Relaxed crystal structures

WSeS (P-3m1), relaxed in rev-vdW-DF2:
{"group": "P-3m1", "cell": {"a": 3.235, "c": 12.77}, "sites": [["W", "2d", "1/3", "2/3", 0.2401], ["Se", "2d", "1/3", "2/3", 0.6252], ["S", "2d", "1/3", "2/3", 0.8807]]}

WOsSi (F-43m), relaxed in rev-vdW-DF2:
{"group": "F-43m", "cell": {"a": 5.851}, "sites": [["W", "4a", 0, 0, 0], ["Si", "4b", 0.5, 0.5, 0.5], ["Os", "4c", 0.25, 0.25, 0.25]]}

WReP (F-43m), relaxed in rev-vdW-DF2:
{"group": "F-43m", "cell": {"a": 5.841}, "sites": [["W", "4a", 0, 0, 0], ["P", "4b", 0.5, 0.5, 0.5], ["Re", "4c", 0.25, 0.25, 0.25]]}

RuWN2 (R3m), relaxed in rev-vdW-DF2:
{"group": "R3m", "cell": {"a": 2.882, "c": 16.947}, "sites": [["W", "3a", 0, 0, 0], ["N", "3a", 0, 0, 0.2534], ["N", "3a", 0, 0, 0.4091], ["Ru", "3a", 0, 0, 0.8421]]}

WSeS (R3m), relaxed in rev-vdW-DF2:
{"group": "R3m", "cell": {"a": 3.238, "c": 38.256}, "sites": [["W", "3a", 0, 0, 0], ["W", "3a", 0, 0, 0.4924], ["Se", "3a", 0, 0, 0.2884], ["Se", "3a", 0, 0, 0.8707], ["S", "3a", 0, 0, 0.3736], ["S", "3a", 0, 0, 0.7855]]}

WTeS (R3m), relaxed in rev-vdW-DF2:
{"group": "R3m", "cell": {"a": 3.351, "c": 40.02}, "sites": [["W", "3a", 0, 0, 0], ["W", "3a", 0, 0, 0.4811], ["Te", "3a", 0, 0, 0.2854], ["Te", "3a", 0, 0, 0.8622], ["S", "3a", 0, 0, 0.3704], ["S", "3a", 0, 0, 0.7773]]}

WTeSe (R3m), relaxed in rev-vdW-DF2:
{"group": "R3m", "cell": {"a": 3.421, "c": 40.976}, "sites": [["W", "3a", 0, 0, 0], ["W", "3a", 0, 0, 0.4883], ["Te", "3a", 0, 0, 0.2875], ["Te", "3a", 0, 0, 0.8674], ["Se", "3a", 0, 0, 0.3731], ["Se", "3a", 0, 0, 0.7819]]}

WTc2Si (Fm-3m), relaxed in rev-vdW-DF2:
{"group": "Fm-3m", "cell": {"a": 6.084}, "sites": [["W", "4a", 0, 0, 0], ["Si", "4b", 0.5, 0.5, 0.5], ["Tc", "8c", 0.25, 0.25, 0.25]]}
